KCaSn2O6 (Cmmm)

This crystal was derived from KCaNb2O6 (Cmmm; itself a constructed crystal) by replacing Nb by Sn.

VASP relaxed the cell in r2SCAN, with PBE PAW potentials (O, K_sv, Ca_sv, Sn_d), a 520 eV cutoff, Gaussian smearing of 0.1 eV. A copy was also relaxed with the machine-learned potential SevenNet-0 and GAM (VASP).

Computing times, on virtual CPUs of a shared Intel Xeon server
Method | k-points | One run
r2SCAN (VASP) | 6×6×8 | 4 min on 2 CPUs
GAM (VASP) | 6×6×8 | 4.1 min on 1 CPU
SevenNet-0 | n/a | under 1 s on 1 CPU
One run is the wall time to compute the 10-atom cell from scratch, at fixed geometry with those k-points, plus any analysis of its bands, orbitals and charges, which differs between methods.

A machine-learned potential finds that this structure, once disturbed, distorts and gains at least 28 meV per atom. GAM is a nonseparable gradient functional of the Minnesota family, made for molecules, including those with transition metals. The density of states is a broadened average over interpolated bands, and can be 20% or more from the value at the Fermi level itself.

The crystal is orthorhombic (Cmmm). Its primitive cell in extended XYZ format, in Å:
10
Lattice="-4.0368 0 4.0344 4.0368 0 4.0344 0 4.063 0" pbc="T T T"
O 2.018 0 2.017
O -2.018 0 2.017
O 0 2.031 2.442
O 0 2.031 5.627
O -2.24 2.031 4.034
O 2.24 2.031 4.034
K 0 0 0
Ca 0 0 4.034
Sn 2.018 2.031 2.017
Sn -2.018 2.031 2.017

Formation energy (eV/atom): r2SCAN gives −1.961, SevenNet-0 gives −1.767
Volume per atom (Å³): r2SCAN gives 13.23, SevenNet-0 gives 13.68, GAM gives 13.81
Bulk modulus (GPa): SevenNet-0 gives 125
Density of states at E_F (states/eV per atom): r2SCAN gives 0.63, GAM gives 0.71

It has no band gap in r2SCAN, and the states at the Fermi level are mainly O p.

At 0 K, SevenNet-0 finds it unstable, with imaginary vibration at the zone centre (down to 107i cm⁻¹).